Relaxed structures from a DFT study of these cases:
- MoCl5 adsorbed on a full inhibitor layer of (dimethylamino)trimethylsilane (bound by SiMe3(NMe2) + H* → SiC3H9* + C2H7N; 2.7 per nm²) on amorphous WO3 with 4.1 OH per nm² (a model of tungsten's native oxide)
- the reaction MoCl5 → MoCl4* + Cl* at a full inhibitor layer of (dimethylamino)trimethylsilane (bound by SiMe3(NMe2) + H* → SiC3H9* + C2H7N; 2.7 per nm²) on amorphous WO3 with 4.1 OH per nm² (a model of tungsten's native oxide)
- the reaction O-[C3H9Si]* + MoCl5 → O-MoCl4* + [C3H9Si]Cl at a full inhibitor layer of (dimethylamino)trimethylsilane (bound by SiMe3(NMe2) + H* → SiC3H9* + C2H7N; 2.7 per nm²) on amorphous WO3 with 4.1 OH per nm² (a model of tungsten's native oxide)
- the reaction O-H* + MoCl5 → O-MoCl4* + HCl at a full inhibitor layer of (dimethylamino)trimethylsilane (bound by SiMe3(NMe2) + H* → SiC3H9* + C2H7N; 2.7 per nm²) on amorphous WO3 with 4.1 OH per nm² (a model of tungsten's native oxide)
- MoCl5 adsorbed on a full inhibitor layer of (dimethylamino)trimethylsilane (bound by SiMe3(NMe2) + H* → SiC3H9* + C2H7N; 2.7 per nm²), less one molecule per cell, on amorphous WO3 with 4.1 OH per nm² (a model of tungsten's native oxide)
- the reaction MoCl5 → MoCl4* + Cl* at a full inhibitor layer of (dimethylamino)trimethylsilane (bound by SiMe3(NMe2) + H* → SiC3H9* + C2H7N; 2.7 per nm²), less one molecule per cell, on amorphous WO3 with 4.1 OH per nm² (a model of tungsten's native oxide)
- the reaction O-H* + MoCl5 → O-MoCl4* + HCl at a full inhibitor layer of (dimethylamino)trimethylsilane (bound by SiMe3(NMe2) + H* → SiC3H9* + C2H7N; 2.7 per nm²), less one molecule per cell, on amorphous WO3 with 4.1 OH per nm² (a model of tungsten's native oxide)
- the reaction O-[C3H9Si]* + MoCl5 → O-MoCl4* + [C3H9Si]Cl at a full inhibitor layer of (dimethylamino)trimethylsilane (bound by SiMe3(NMe2) + H* → SiC3H9* + C2H7N; 2.7 per nm²), less one molecule per cell, on amorphous WO3 with 4.1 OH per nm² (a model of tungsten's native oxide)

They can include metastable forms and reference structures, such as a clean host or a free molecule. Learned potentials proposed many of the starting structures, and made any amorphous part.

A slab (C9Cl4H29MoO75Si3W24, net moment 1 μB), relaxed in r2SCAN+rVV10 with the first 41 atoms held:
145
Lattice="13 0 0 -6.5 11.2583 0 0 0 30" pbc="T T F"
O 9.265 6.312 6
O 4.03 7.802 6.834
O 5.083 1.396 6.901
O 6.802 7.093 6.995
W 8.525 6.497 7.505
O 9.619 2.319 7.848
W 5.19 7.299 7.954
O -4.59 11.031 8.09
O 8.461 4.839 8.161
O -3.351 7.589 8.39
W 5.209 1.922 8.495
O -0.436 8.037 8.541
O 4.078 3.421 8.591
O 6.772 2.964 8.651
O 0 2.267 8.779
O 4.562 5.848 8.786
O 1.914 5.646 9.039
W 8.707 3.062 9.056
O 5.324 8.605 9.173
O 6.236 0.538 9.312
O -2.498 9.727 9.434
O 3.776 1.086 9.534
O 7.17 6.813 9.628
W -1.751 8.041 9.59
W 3.143 4.679 9.686
W -3.952 10.958 9.659
O -5.116 9.355 10.006
O -2.032 6.262 10.066
O 8.383 1.628 10.191
O 9.856 3.882 10.182
O 2.038 3.284 10.321
W 0.402 2.379 10.408
O 1.269 0.734 10.642
W 6.707 8.163 10.662
O -0.513 4.042 10.75
W 7.045 0.512 11.014
O 11.819 1.503 11.228
O 2.555 7.682 11.188
O 1.342 10.29 11.179
O 3.686 5.254 11.291
O -0.996 8.367 11.286
O 5.69 9.834 11.435
W -1.948 4.935 11.462
O 5.296 7.248 11.586
O 5.389 0.159 11.73
O -3.489 10.368 11.719
O 9.232 5.747 12.021
O 7.732 7.915 12.21
W 11.704 0.025 12.321
W 3.602 7.042 12.344
O 7.21 1.748 12.449
O -1.021 6.116 12.441
O 3.193 1.682 12.509
W 3.86 0.163 12.871
O 0.612 2.788 12.885
O 10.651 3.82 12.875
O 3.558 11.069 13.073
W -0.86 8.112 13.205
O 0.993 8.61 13.328
O 2.245 6.061 13.389
W 8.657 6.786 13.373
O -2.773 7.74 13.366
O 3.7 8.515 13.417
O 12.804 0.191 13.61
O -1.34 9.719 13.674
O 4.476 5.82 14.011
O 7.099 5.945 13.957
W 2.262 9.823 13.96
O 5.205 1.043 14.186
O 1.188 11.232 14.186
W 6.76 1.874 14.307
O 6.224 3.542 14.288
O 8.854 2.546 14.446
O -3.683 10.842 14.379
W 0.725 3.027 14.597
O 2.625 3.384 14.592
O 9.58 5.443 14.585
W 10.093 3.726 14.812
O -0.605 7.183 14.8
H -0.141 6.322 14.9
O 8.247 8.047 14.937
O -1.153 3.088 14.994
W 2.842 5.219 14.95
O 0.804 4.807 15.159
W 5.906 5.481 15.384
W -3.997 9.543 15.624
O 2.572 9.495 15.591
O 0.976 1.588 15.734
O 4.305 4.651 16.038
O 7.006 1.764 16.162
O 2.501 6.507 16.2
O 5.879 6.962 16.211
O -2.541 9.095 16.376
H 7.111 3.594 16.531
O 9.892 3.819 16.637
O 7.024 4.569 16.575
H 0.421 9.938 16.731
O -5.051 10.305 16.841
H -2.161 6.691 16.866
O 3.408 1.028 16.957
H -1.139 10.594 17.242
H 9.452 0.235 17.292
H 9.123 6.686 17.285
W 1.764 1.098 17.429
H 0.071 7.698 17.524
C -0.082 10.538 17.491
Si 7.14 0.965 17.648
C -2.876 6.43 17.646
H 4.124 8.588 17.674
H 0.075 5.976 17.906
Si 2.363 6.863 17.87
C 8.956 0.876 18.025
H 9.447 1.847 17.998
H 2.56 9.324 18.026
H -0.484 3.899 18.06
Si 10.131 4.644 18.113
O 1.611 2.604 18.229
C 0.534 6.933 18.15
C 3.199 8.472 18.242
Cl 12.369 0.338 18.373
H 0.004 10.01 18.446
H -2.664 7.064 18.511
H 5.076 1.891 18.557
H 2.826 4.505 18.558
H 4.281 5.513 18.631
C 6.13 1.985 18.829
H 6.385 3.044 18.822
C -1.294 3.943 18.788
C 3.203 5.498 18.803
H 9.134 0.436 19.01
H 7.81 4.744 18.968
H -1.459 2.923 19.141
Cl 6.621 8.423 19.145
O 2.086 0.101 19.235
H 0.3 7.162 19.194
C 8.76 4.346 19.325
H 3.453 8.485 19.306
H 8.631 3.303 19.611
H -0.94 4.534 19.638
H 6.25 1.621 19.853
H 3.036 5.663 19.873
Mo -5.644 10.374 19.983
H 9.03 4.902 20.23
Cl -4.259 9.31 21.456
Cl 6.103 11.25 21.636

A slab (C9Cl5H30MoO75Si3W24, net moment 1 μB), relaxed in r2SCAN+rVV10 with the first 41 atoms held:
147
Lattice="13 0 0 -6.5 11.2583 0 0 0 30" pbc="T T F"
O 9.265 6.312 6
O 4.03 7.802 6.834
O 5.083 1.396 6.901
O 6.802 7.093 6.995
W 8.525 6.497 7.505
O 9.619 2.319 7.848
W 5.19 7.299 7.954
O -4.59 11.031 8.09
O 8.461 4.839 8.161
O -3.351 7.589 8.39
W 5.209 1.922 8.495
O -0.436 8.037 8.541
O 4.078 3.421 8.591
O 6.772 2.964 8.651
O 0 2.267 8.779
O 4.562 5.848 8.786
O 1.914 5.646 9.039
W 8.707 3.062 9.056
O 5.324 8.605 9.173
O 6.236 0.538 9.312
O -2.498 9.727 9.434
O 3.776 1.086 9.534
O 7.17 6.813 9.628
W -1.751 8.041 9.59
W 3.143 4.679 9.686
W -3.952 10.958 9.659
O -5.116 9.355 10.006
O -2.032 6.262 10.066
O 8.383 1.628 10.191
O 9.856 3.882 10.182
O 2.038 3.284 10.321
W 0.402 2.379 10.408
O 1.269 0.734 10.642
W 6.707 8.163 10.662
O -0.513 4.042 10.75
W 7.045 0.512 11.014
O 11.819 1.503 11.228
O 2.555 7.682 11.188
O 1.342 10.29 11.179
O 3.686 5.254 11.291
O -0.996 8.367 11.286
O 5.686 9.813 11.315
W -1.933 4.932 11.449
O 5.274 7.279 11.627
O 5.356 0.204 11.748
O -3.503 10.374 11.808
O 9.228 5.741 11.986
O 7.731 7.899 12.219
W 5.112 11.23 12.199
O -1.008 6.111 12.436
W 3.582 7.043 12.368
O 7.265 1.646 12.51
O 3.191 1.627 12.733
O 3.461 10.983 12.691
O 10.618 3.76 12.781
O 0.645 2.847 12.869
W 3.897 0.101 12.98
W -0.706 8.15 13.167
W 8.764 6.79 13.341
O 1.014 8.637 13.349
O -2.724 7.727 13.374
O 2.378 6.011 13.492
O 12.605 0.013 13.645
O 3.608 8.446 13.564
O -1.334 9.699 13.669
O 7.246 5.892 14.021
O 4.655 5.863 14.11
O 5.311 0.939 14.248
W 6.813 1.89 14.341
O 6.121 3.496 14.291
O 8.637 2.881 14.395
W 2.393 9.754 14.443
O 1.418 11.237 14.413
W 0.731 3.25 14.552
O 9.703 5.476 14.572
O -3.639 10.808 14.639
O 10.922 1.806 14.729
W 10.166 3.701 14.728
O 2.615 3.49 14.751
O -0.894 4.073 14.798
O -0.606 7.137 14.807
H -1.401 6.596 14.94
O 8.289 8.143 14.962
W 3.111 5.293 15.11
O 3.969 10.465 15.312
W 6.119 5.433 15.444
H 0.514 5.816 15.396
O 0.441 1.766 15.497
O 1.122 5.054 15.546
W 11.759 0.492 15.643
W -4.635 9.742 15.71
O 1.824 8.994 15.848
O 6.715 10.395 15.974
O 4.508 4.568 16.124
O 7.091 1.801 16.204
H -0.431 10.188 16.249
O 2.939 6.622 16.339
O 6.098 6.895 16.31
H 7.33 3.504 16.55
O 10.148 3.694 16.564
O 7.242 4.486 16.581
H -1.823 11.216 16.62
H -1.449 6.527 16.98
C -0.902 10.796 17.026
H -3.223 6.574 17.067
O 11.421 0.918 17.25
O -3.943 9.584 17.304
Si 6.74 0.88 17.584
C -2.315 6.263 17.589
H 3.876 9.205 17.56
H 0.052 4.006 17.704
H 2.191 10.64 17.653
H 0.646 8.135 17.819
H -1.167 10.141 17.857
Si -2.367 4.456 17.999
Si 2.849 6.996 18.007
H 5.039 8.071 18.244
C 8.329 0.211 18.261
H 9.116 0.965 18.301
H 5.098 2.591 18.292
H 0.472 6.438 18.295
C 4.003 8.411 18.296
C 1.076 7.338 18.425
C -0.696 3.795 18.472
H -2.242 6.857 18.502
H -0.722 2.719 18.644
C 5.971 2.114 18.743
H 2.817 4.593 18.666
H 4.465 5.234 18.702
C 3.421 5.471 18.91
H 6.686 2.896 19.007
H 8.379 4.462 18.976
Cl 2.967 0.577 19.097
Cl 7.983 7.604 19.176
Cl 6.549 10.51 19.179
C 9.352 4.074 19.281
H 3.834 8.843 19.285
H 1.672 11.089 19.275
H -0.364 4.281 19.395
H 9.264 3.001 19.461
H 0.998 7.628 19.477
Mo -4.31 9.735 19.551
H 5.651 1.63 19.669
H 3.325 5.643 19.986
Cl -2.128 9.006 19.961
H 9.622 4.551 20.226
Cl -4.645 9.895 21.766

A slab (C9H30O75Si3W24), relaxed in r2SCAN+rVV10 with the first 41 atoms held:
141
Lattice="13 0 0 -6.5 11.2583 0 0 0 27.5" pbc="T T F"
O 9.265 6.312 6
O 4.03 7.802 6.834
O 5.083 1.396 6.901
O 6.802 7.093 6.995
W 8.525 6.497 7.505
O 9.619 2.319 7.848
W 5.19 7.299 7.954
O -4.59 11.031 8.09
O 8.461 4.839 8.161
O -3.351 7.589 8.39
W 5.209 1.922 8.495
O -0.436 8.037 8.541
O 4.078 3.421 8.591
O 6.772 2.964 8.651
O 0 2.267 8.779
O 4.562 5.848 8.786
O 1.914 5.646 9.039
W 8.707 3.062 9.056
O 5.324 8.605 9.173
O 6.236 0.538 9.312
O -2.498 9.727 9.434
O 3.776 1.086 9.534
O 7.17 6.813 9.628
W -1.751 8.041 9.59
W 3.143 4.679 9.686
W -3.952 10.958 9.659
O -5.116 9.355 10.006
O -2.032 6.262 10.066
O 8.383 1.628 10.191
O 9.856 3.882 10.182
O 2.038 3.284 10.321
W 0.402 2.379 10.407
O 1.269 0.734 10.642
W 6.707 8.163 10.662
O -0.513 4.042 10.75
W 7.045 0.512 11.014
O 11.819 1.503 11.228
O 2.555 7.682 11.188
O 1.342 10.29 11.179
O 3.686 5.254 11.291
O -0.996 8.367 11.286
O 5.699 9.82 11.345
W -1.936 4.934 11.453
O 5.267 7.286 11.632
O 5.365 0.197 11.744
O -3.505 10.389 11.784
O 9.235 5.734 11.985
O 7.734 7.873 12.196
W 5.127 11.24 12.224
O -1.006 6.108 12.438
W 3.581 7.045 12.368
O 7.258 1.654 12.514
O 3.215 1.668 12.668
O 3.473 10.991 12.709
O 10.617 3.759 12.796
O 0.629 2.84 12.898
W 3.882 0.131 12.954
W -0.712 8.16 13.169
W 8.763 6.784 13.347
O -2.722 7.716 13.371
O 1.006 8.651 13.364
O 2.376 6.008 13.494
O 3.597 8.448 13.572
O 12.602 0.028 13.685
O -1.355 9.703 13.661
O 7.244 5.858 14.015
O 4.654 5.862 14.114
O 5.299 0.936 14.239
W 6.804 1.88 14.338
O 6.108 3.486 14.303
O 8.629 2.872 14.417
W 2.399 9.766 14.449
O 1.42 11.248 14.414
W 0.718 3.26 14.576
O 9.696 5.478 14.573
O -3.682 10.869 14.554
W 10.16 3.697 14.737
O 10.92 1.82 14.814
O 2.605 3.498 14.763
O -0.903 4.09 14.821
O -0.613 7.143 14.817
H -1.401 6.585 14.93
O 8.213 8.156 14.85
W 3.105 5.3 15.111
O 3.971 10.476 15.335
W 6.12 5.425 15.436
H 0.511 5.835 15.399
O 0.43 1.79 15.543
O 1.117 5.071 15.56
W -4.657 9.758 15.615
W 11.769 0.485 15.712
O 1.824 9.019 15.86
O 4.495 4.579 16.133
O 6.71 10.433 16.073
O 7.048 1.779 16.216
O 2.939 6.651 16.326
O 6.122 6.883 16.312
H -0.471 10.099 16.345
H 7.295 3.481 16.549
O 10.108 3.757 16.579
O 7.219 4.462 16.59
H -1.865 11.147 16.621
H -1.845 6.752 17.061
O -3.811 9.533 17.072
C -0.952 10.757 17.073
O 11.43 0.884 17.33
H -3.597 6.608 17.267
H 3.812 9.297 17.53
Si 6.664 0.878 17.59
H -0.056 4.266 17.696
C -2.63 6.36 17.711
H 0.649 8.217 17.8
H 2.075 10.615 17.783
H -1.249 10.15 17.932
Si -2.498 4.532 18.021
Si 2.842 7.065 17.974
H 5.023 8.175 18.144
H 4.924 2.519 18.187
H 0.454 6.513 18.232
C 3.985 8.496 18.247
C 8.25 0.249 18.319
H 9.057 0.981 18.255
C 1.064 7.404 18.393
C -0.778 3.981 18.465
H -0.747 2.895 18.578
C 5.783 2.082 18.703
H 2.8 4.689 18.715
H 4.455 5.307 18.675
H -2.558 6.907 18.655
C 3.423 5.565 18.915
H 6.433 2.899 19.021
H 8.271 4.36 19.034
C 9.268 4.002 19.3
H 3.844 8.907 19.25
H 9.234 2.918 19.411
H -0.46 4.435 19.407
H 1.619 11.236 19.37
H 0.984 7.668 19.452
H 5.416 1.579 19.602
H 3.366 5.77 19.988
H 9.532 4.429 20.271

A slab (C9Cl5H30MoO75Si3W24, net moment 1 μB), relaxed in r2SCAN+rVV10 with the first 41 atoms held:
147
Lattice="13 0 0 -6.5 11.2583 0 0 0 30" pbc="T T F"
O 9.265 6.312 6
O 4.03 7.802 6.834
O 5.083 1.396 6.901
O 6.802 7.093 6.995
W 8.525 6.497 7.505
O 9.619 2.319 7.848
W 5.19 7.299 7.954
O -4.59 11.031 8.09
O 8.461 4.839 8.161
O -3.351 7.589 8.39
W 5.209 1.922 8.495
O -0.436 8.037 8.541
O 4.078 3.421 8.591
O 6.772 2.964 8.651
O 0 2.267 8.779
O 4.562 5.848 8.786
O 1.914 5.646 9.039
W 8.707 3.062 9.056
O 5.324 8.605 9.173
O 6.236 0.538 9.312
O -2.498 9.727 9.434
O 3.776 1.086 9.534
O 7.17 6.813 9.628
W -1.751 8.041 9.59
W 3.143 4.679 9.686
W -3.952 10.958 9.659
O -5.116 9.355 10.006
O -2.032 6.262 10.066
O 8.383 1.628 10.191
O 9.856 3.882 10.182
O 2.038 3.284 10.321
W 0.402 2.379 10.408
O 1.269 0.734 10.642
W 6.707 8.163 10.662
O -0.513 4.042 10.75
W 7.045 0.512 11.014
O 11.819 1.503 11.228
O 2.555 7.682 11.188
O 1.342 10.29 11.179
O 3.686 5.254 11.291
O -0.996 8.367 11.286
O 5.673 9.812 11.354
W -1.946 4.935 11.459
O 5.274 7.269 11.63
O 5.348 0.229 11.72
O -3.502 10.405 11.754
O 9.249 5.779 11.962
O 7.754 7.921 12.183
W 5.104 11.239 12.226
W 3.589 7.009 12.338
O -1.009 6.102 12.447
O 7.343 1.525 12.568
O 3.216 1.681 12.708
O 3.454 10.986 12.745
O 10.557 3.766 12.806
W 3.882 0.132 12.94
O 0.615 2.877 12.917
W -0.702 8.163 13.169
W 8.754 6.791 13.351
O -2.715 7.698 13.42
O 1.013 8.667 13.367
O 2.359 6.052 13.519
O 3.64 8.419 13.569
O -1.361 9.705 13.639
O 12.592 0.04 13.671
O 7.093 5.909 13.766
O 6.125 3.321 14.105
O 4.62 5.968 14.139
O 5.338 0.859 14.223
W 6.976 1.528 14.464
O 9.528 5.423 14.543
W 2.509 9.654 14.476
O -3.719 10.812 14.485
O 8.566 2.774 14.557
W 0.675 3.311 14.592
O 1.436 11.2 14.573
O 10.907 1.828 14.82
O 2.565 3.56 14.778
W 10.12 3.66 14.757
O -0.951 4.132 14.809
O -0.585 7.18 14.837
W 6.09 4.888 14.935
O 8.177 8.096 14.9
H -1.409 6.715 15.047
W 3.062 5.354 15.148
O 4 10.47 15.336
H 0.471 5.907 15.387
O 0.399 1.833 15.552
O 1.076 5.139 15.557
W -4.635 9.732 15.621
W 11.795 0.498 15.738
O 1.927 8.87 15.852
O 4.52 4.548 16.02
H 3.83 1.667 16.07
O 6.743 10.447 16.074
O 6.754 1.709 16.285
O 7.138 4.971 16.301
O 2.977 6.601 16.449
O 10.141 3.811 16.57
H -0.742 10.133 16.559
O -3.678 9.588 17.014
C 4.008 1.603 17.143
H -3.203 6.667 17.082
H -1.429 6.69 17.189
O 11.383 0.864 17.337
H 7.247 6.299 17.418
H 4.719 8.725 17.501
C -0.462 10.56 17.526
H 3.345 0.842 17.558
Si 5.759 1.138 17.557
H 3.745 2.562 17.593
H 0.091 4.243 17.658
C -2.345 6.367 17.688
H 0.587 10.32 17.712
H 0.638 7.879 17.917
Si -2.344 4.537 18.024
H 3.222 9.55 17.965
Si 2.965 7.092 18.103
Cl 7.18 7.363 18.18
C 3.873 8.704 18.189
H -1.073 10.074 18.291
H -0.648 2.784 18.351
C -0.647 3.874 18.373
O 1.064 0.635 18.467
H 4.835 5.541 18.592
H 0.702 6.254 18.63
H -2.411 6.931 18.622
C 1.187 7.23 18.6
H 3.268 4.774 18.911
H 6.301 3.038 19.012
H 8.416 4.335 19.03
C 3.83 5.708 18.983
C 6.32 1.951 19.118
H 4.284 8.843 19.193
C 9.425 4.02 19.299
H 7.326 1.65 19.413
H 9.434 2.934 19.416
H -0.323 4.173 19.374
H 1.119 7.664 19.602
H 5.632 1.687 19.926
H 3.926 5.951 20.045
Mo 1.286 0.537 20.106
H 9.672 4.463 20.267
Cl -3.112 10.854 20.37
Cl 2.309 2.563 20.612
Cl 6.941 9.726 20.685
Cl -0.626 1.429 21.045

A slab (C9Cl4H29MoO75Si3W24, net moment 1 μB), relaxed in r2SCAN+rVV10 with the first 41 atoms held:
145
Lattice="13 0 0 -6.5 11.2583 0 0 0 30" pbc="T T F"
O 9.265 6.312 6
O 4.03 7.802 6.834
O 5.083 1.396 6.901
O 6.802 7.093 6.995
W 8.525 6.497 7.505
O 9.619 2.319 7.848
W 5.19 7.299 7.954
O -4.59 11.031 8.09
O 8.461 4.839 8.161
O -3.351 7.589 8.39
W 5.209 1.922 8.495
O -0.436 8.037 8.541
O 4.078 3.421 8.591
O 6.772 2.964 8.651
O 0 2.267 8.779
O 4.562 5.848 8.786
O 1.914 5.646 9.039
W 8.707 3.062 9.056
O 5.324 8.605 9.173
O 6.236 0.538 9.312
O -2.498 9.727 9.434
O 3.776 1.086 9.534
O 7.17 6.813 9.628
W -1.751 8.041 9.59
W 3.143 4.679 9.686
W -3.952 10.958 9.659
O -5.116 9.355 10.006
O -2.032 6.262 10.066
O 8.383 1.628 10.191
O 9.856 3.882 10.182
O 2.038 3.284 10.321
W 0.402 2.379 10.408
O 1.269 0.734 10.642
W 6.707 8.163 10.662
O -0.513 4.042 10.75
W 7.045 0.512 11.014
O 11.819 1.503 11.228
O 2.555 7.682 11.188
O 1.342 10.29 11.179
O 3.686 5.254 11.291
O -0.996 8.367 11.286
O 5.674 9.815 11.354
W -1.946 4.936 11.46
O 5.275 7.268 11.631
O 5.347 0.23 11.713
O -3.504 10.407 11.755
O 9.249 5.786 11.959
O 7.757 7.923 12.176
W 5.114 11.242 12.231
W 3.588 7.008 12.338
O -1.014 6.104 12.451
O 7.337 1.515 12.577
O 3.22 1.7 12.673
O 3.462 10.996 12.745
O 10.549 3.77 12.805
W 3.88 0.152 12.926
O 0.607 2.877 12.92
W -0.707 8.165 13.172
W 8.743 6.788 13.348
O 1.007 8.664 13.364
O 2.368 6.051 13.525
O -2.724 7.693 13.451
O 3.64 8.435 13.551
O -1.37 9.709 13.629
O 12.604 0.029 13.681
O 7.091 5.898 13.75
O 5.326 0.872 14.215
O 6.161 3.321 14.169
O 4.625 6.007 14.18
W 6.968 1.53 14.474
O 9.512 5.414 14.543
W 2.515 9.66 14.47
O -3.728 10.848 14.47
O 8.579 2.745 14.578
W 0.673 3.319 14.592
O 1.425 11.181 14.561
O 10.924 1.831 14.8
O 2.56 3.56 14.769
W 10.119 3.664 14.76
O -0.954 4.141 14.812
O -0.583 7.189 14.845
O 8.114 8.12 14.865
W 6.099 4.914 14.969
H -1.41 6.735 15.065
W 3.07 5.352 15.159
O 3.997 10.479 15.339
H 0.476 5.909 15.408
O 0.406 1.843 15.561
O 1.079 5.139 15.573
W -4.655 9.75 15.579
W 11.797 0.513 15.735
O 1.953 8.84 15.834
O 4.51 4.516 16.017
O 6.747 10.471 16.103
H -0.888 10.046 16.225
H 3.701 1.426 16.268
O 6.748 1.61 16.307
O 7.121 5.058 16.327
O 3.003 6.578 16.48
O 10.131 3.807 16.569
O -3.69 9.55 16.956
H -3.401 6.691 17.191
H -1.617 6.683 17.208
C -0.565 10.327 17.23
O 11.383 0.901 17.329
C 4.044 1.518 17.301
H 0.471 10.007 17.356
Si 5.78 0.893 17.524
H 4.928 8.667 17.501
H 3.968 2.568 17.589
C -2.516 6.369 17.746
H 3.399 9.531 17.738
H 3.379 0.931 17.942
H -0.114 4.133 17.885
H -1.19 9.784 17.944
Si -2.546 4.543 18.073
Si 3.135 7.09 18.118
H 0.779 7.801 18.101
C 4.019 8.714 18.106
H 5.142 5.689 18.489
C -0.892 3.893 18.614
O 7.507 7.925 18.637
H -2.517 6.914 18.695
C 1.393 7.165 18.742
H -0.914 2.812 18.754
H 8.118 4.377 18.777
H 0.943 6.171 18.774
H 3.672 4.801 18.926
C 4.155 5.781 18.947
H 4.33 8.955 19.126
C 6.467 1.384 19.169
H 9.031 2.927 19.238
C 9.07 4.015 19.171
H 7.491 1.03 19.302
H 6.457 2.466 19.311
Cl -5.871 10.884 19.521
H -0.609 4.352 19.566
H 1.364 7.576 19.754
H 5.856 0.937 19.958
H 4.305 6.061 19.994
Mo 7.792 8.721 20.066
Cl -3.045 9.56 20.106
H 9.196 4.419 20.177
Cl 5.873 8.587 21.345
Cl 8.623 7.008 21.397

A slab (C9H30O75Si3W24), relaxed in r2SCAN+rVV10 with the first 41 atoms held:
141
Lattice="13 0 0 -6.5 11.2583 0 0 0 27.5" pbc="T T F"
O 9.265 6.312 6
O 4.03 7.802 6.834
O 5.083 1.396 6.901
O 6.802 7.093 6.995
W 8.525 6.497 7.505
O 9.619 2.319 7.848
W 5.19 7.299 7.954
O -4.59 11.031 8.09
O 8.461 4.839 8.161
O -3.351 7.589 8.39
W 5.209 1.922 8.495
O -0.436 8.037 8.541
O 4.078 3.421 8.591
O 6.772 2.964 8.651
O 0 2.267 8.779
O 4.562 5.848 8.786
O 1.914 5.646 9.039
W 8.707 3.062 9.056
O 5.324 8.605 9.173
O 6.236 0.538 9.312
O -2.498 9.727 9.434
O 3.776 1.086 9.534
O 7.17 6.813 9.628
W -1.751 8.041 9.59
W 3.143 4.679 9.686
W -3.952 10.958 9.659
O -5.116 9.355 10.006
O -2.032 6.262 10.066
O 8.383 1.628 10.191
O 9.856 3.882 10.182
O 2.038 3.284 10.321
W 0.402 2.379 10.407
O 1.269 0.734 10.642
W 6.707 8.163 10.662
O -0.513 4.042 10.75
W 7.045 0.512 11.014
O 11.819 1.503 11.228
O 2.555 7.682 11.188
O 1.342 10.29 11.179
O 3.686 5.254 11.291
O -0.996 8.367 11.286
O 5.699 9.82 11.345
W -1.936 4.934 11.453
O 5.267 7.286 11.632
O 5.365 0.197 11.744
O -3.505 10.389 11.784
O 9.235 5.734 11.985
O 7.734 7.873 12.196
W 5.127 11.24 12.224
O -1.006 6.108 12.438
W 3.581 7.045 12.368
O 7.258 1.654 12.514
O 3.215 1.668 12.668
O 3.473 10.991 12.709
O 10.616 3.759 12.796
O 0.629 2.84 12.898
W 3.882 0.131 12.954
W -0.712 8.16 13.169
W 8.763 6.784 13.347
O -2.722 7.716 13.371
O 1.006 8.651 13.364
O 2.376 6.008 13.494
O 3.597 8.448 13.572
O 12.602 0.028 13.685
O -1.355 9.703 13.661
O 7.244 5.858 14.014
O 4.654 5.862 14.114
O 5.299 0.936 14.239
W 6.804 1.88 14.338
O 6.108 3.486 14.302
O 8.629 2.872 14.417
W 2.399 9.766 14.449
O 1.42 11.248 14.415
W 0.718 3.26 14.576
O 9.696 5.478 14.573
O -3.682 10.87 14.554
W 10.16 3.697 14.737
O 10.92 1.82 14.814
O 2.605 3.498 14.762
O -0.903 4.09 14.82
O -0.613 7.143 14.816
O 8.213 8.156 14.85
H -1.401 6.585 14.93
W 3.105 5.3 15.111
O 3.971 10.476 15.336
W 6.12 5.425 15.435
H 0.511 5.834 15.4
O 0.43 1.79 15.543
O 1.117 5.071 15.561
W -4.657 9.758 15.615
W 11.769 0.485 15.712
O 1.824 9.018 15.86
O 4.495 4.579 16.133
O 6.71 10.433 16.073
O 7.048 1.779 16.216
O 2.939 6.651 16.325
O 6.122 6.883 16.311
H -0.469 10.096 16.349
H 7.295 3.481 16.549
O 10.108 3.757 16.579
O 7.219 4.462 16.589
H -1.862 11.145 16.62
H -1.84 6.753 17.058
O -3.811 9.533 17.072
C -0.951 10.756 17.074
O 11.43 0.884 17.33
H -3.592 6.612 17.258
H 3.81 9.297 17.534
Si 6.665 0.878 17.59
H -0.058 4.26 17.698
C -2.627 6.363 17.706
H 0.653 8.226 17.81
H 2.085 10.625 17.773
H -1.25 10.151 17.934
Si -2.498 4.535 18.02
Si 2.843 7.063 17.974
H 5.023 8.173 18.142
H 4.924 2.518 18.189
H 0.452 6.517 18.218
C 3.986 8.494 18.249
C 8.252 0.251 18.317
H 9.055 0.988 18.266
C 1.065 7.403 18.393
C -0.781 3.982 18.468
H -0.753 2.897 18.588
H -2.557 6.912 18.65
C 5.784 2.082 18.704
H 2.799 4.687 18.712
H 4.454 5.304 18.674
C 3.422 5.562 18.914
H 6.434 2.901 19.019
H 8.268 4.371 19.03
C 9.263 4.012 19.298
H 3.847 8.902 19.253
H 9.227 2.928 19.413
H -0.461 4.441 19.407
H 1.618 11.224 19.365
H 0.982 7.653 19.455
H 5.42 1.58 19.604
H 3.365 5.766 19.987
H 9.527 4.441 20.268
